Relaxed structures: Fm-3m BaSe(100) on Fm-3m CaF2(111)

3 cells of BaSe(100) on 5 of CaF2(111), with [001] along [1-21]; the film is strained by +0.6% and −3.2% in the plane and +0.7% along its normal. The learned potential PET-MAD placed the film on the substrate, for up to three pairs of terminations. DFT then relaxed up to 6 Å on each side of the interface, with the rest of the substrate held and the rest of the film rigid, and the same atoms of each slab alone.

The interface (18 Ba, 30 Ca, 60 F and 18 Se atoms), relaxed in r2SCAN+rVV10:
126
Lattice="0 6.6465 0 -9.5934 -3.3233 0 0 0 50.4" pbc="T T F"
F -9.589 -3.321 6.87
F -7.67 0.002 6.87
F -3.833 0.002 6.87
F -5.752 3.325 6.87
F -1.914 3.325 6.87
Ca -7.673 -2.217 7.679
Ca -9.591 1.106 7.679
Ca -5.754 1.106 7.679
Ca -1.917 1.106 7.679
Ca -3.835 4.429 7.679
F -9.589 -1.108 8.469
F -5.752 -1.108 8.469
F -7.67 2.216 8.469
F -3.833 2.216 8.469
F -1.914 5.539 8.469
F -7.674 -2.216 10.012
F -5.756 1.107 10.012
F -1.918 1.107 10.012
F -3.837 4.43 10.012
F 0 4.43 10.012
Ca -5.76 -1.108 10.796
Ca -7.678 2.215 10.796
Ca -3.841 2.215 10.796
Ca -0.004 2.215 10.796
Ca -1.922 5.538 10.796
F -7.675 -0.002 11.584
F -3.837 -0.002 11.584
F -5.756 3.322 11.584
F -1.919 3.322 11.584
F 0 6.645 11.584
F -5.756 -1.108 13.155
F -7.675 2.215 13.155
F -3.837 2.216 13.155
F 0 2.215 13.155
F -1.919 5.539 13.155
Ca -7.675 0 13.939
Ca -3.837 0 13.939
Ca 0 0 13.939
Ca -5.756 3.323 13.939
Ca -1.919 3.323 13.939
F -7.675 -2.216 14.722
F -5.756 1.108 14.722
F -1.919 1.108 14.722
F -3.837 4.431 14.722
F 0 4.431 14.722
F -7.675 0 16.288
F -3.837 0 16.288
F 0 0 16.288
F -5.756 3.323 16.288
F -1.919 3.323 16.288
Ca -7.675 -2.216 17.072
Ca -5.756 1.108 17.072
Ca -1.919 1.108 17.072
Ca -3.837 4.431 17.072
Ca 0 4.431 17.072
F -5.756 -1.108 17.855
F -7.675 2.215 17.855
F -3.837 2.216 17.855
F 0 2.215 17.855
F -1.919 5.539 17.855
F -7.658 -2.201 19.424
F -9.573 1.096 19.426
F -5.756 1.103 19.416
F -1.942 1.097 19.426
F -3.853 4.445 19.423
Ca -9.566 -1.101 20.155
Ca -7.624 2.215 20.227
Ca -3.889 2.213 20.23
Ca -1.951 5.545 20.158
Ca -5.755 -1.116 20.263
F -9.574 3.293 20.905
F -1.942 3.293 20.911
F -5.754 3.356 21.022
F -7.613 0.022 21.051
F -3.9 0.023 21.055
F -9.522 -1.112 22.427
F -1.996 5.536 22.433
F -7.571 2.247 22.63
F -3.941 2.243 22.64
F -5.756 -1.171 22.781
Ca -0.026 6.625 23.142
Ca -1.892 3.302 23.151
Ca -7.742 0.003 23.431
Ca -3.771 0.005 23.448
Ca -5.76 3.338 23.661
F -1.818 1.151 23.872
F -0.091 4.476 23.858
F -7.957 -2.247 24.303
F -3.565 4.395 24.31
F -5.766 1.024 24.369
Ba -8.968 -2.736 26.894
Se -8.953 0.526 26.919
Se -2.625 0.525 26.915
Se -5.785 3.838 26.889
Ba -2.607 3.909 26.906
Ba -5.788 0.559 27.032
Se -8.98 -2.766 30.211
Ba -8.992 0.556 30.227
Ba -2.584 0.556 30.226
Ba -5.789 3.875 30.236
Se -2.596 3.88 30.217
Se -5.788 0.554 30.286
Ba -8.987 -2.769 33.557
Se -8.987 0.554 33.557
Ba -5.789 0.554 33.557
Se -2.591 0.554 33.557
Se -5.789 3.877 33.557
Ba -2.591 3.877 33.557
Se -8.987 -2.769 36.885
Ba -8.987 0.554 36.885
Se -5.789 0.554 36.885
Ba -2.591 0.554 36.885
Ba -5.789 3.877 36.885
Se -2.591 3.877 36.885
Ba -8.986 -2.765 40.216
Se -8.983 0.556 40.212
Ba -5.788 0.559 40.216
Se -2.588 0.556 40.212
Se -5.785 3.88 40.212
Ba -2.59 3.882 40.216
Se -8.983 -2.766 43.486
Ba -8.984 0.556 43.466
Se -5.785 0.557 43.486
Ba -2.589 0.556 43.466
Ba -5.787 3.88 43.466
Se -2.587 3.88 43.486

The strained slab of Fm-3m BaSe(100) alone (18 Ba and 18 Se atoms), relaxed in r2SCAN+rVV10:
36
Lattice="0 6.6465 0 -9.5934 -3.3233 0 0 0 30.24" pbc="T T F"
Ba -8.988 -2.765 6.876
Se -8.987 0.559 6.855
Ba -5.791 0.558 6.876
Se -2.591 0.559 6.855
Se -5.789 3.882 6.855
Ba -2.593 3.881 6.876
Se -8.989 -2.765 10.128
Ba -8.99 0.558 10.124
Se -5.792 0.558 10.128
Ba -2.595 0.558 10.124
Ba -5.793 3.881 10.124
Se -2.594 3.881 10.128
Ba -8.991 -2.768 13.455
Se -8.991 0.556 13.455
Ba -5.793 0.556 13.455
Se -2.595 0.556 13.455
Se -5.793 3.879 13.455
Ba -2.595 3.879 13.455
Se -8.991 -2.768 16.783
Ba -8.991 0.556 16.783
Se -5.793 0.556 16.783
Ba -2.595 0.556 16.783
Ba -5.793 3.879 16.783
Se -2.595 3.879 16.783
Ba -8.989 -2.763 20.115
Se -8.987 0.558 20.111
Ba -5.792 0.56 20.115
Se -2.591 0.558 20.111
Se -5.789 3.881 20.111
Ba -2.594 3.884 20.115
Se -8.986 -2.765 23.385
Ba -8.988 0.558 23.365
Se -5.789 0.558 23.385
Ba -2.593 0.558 23.365
Ba -5.79 3.881 23.365
Se -2.591 3.882 23.385
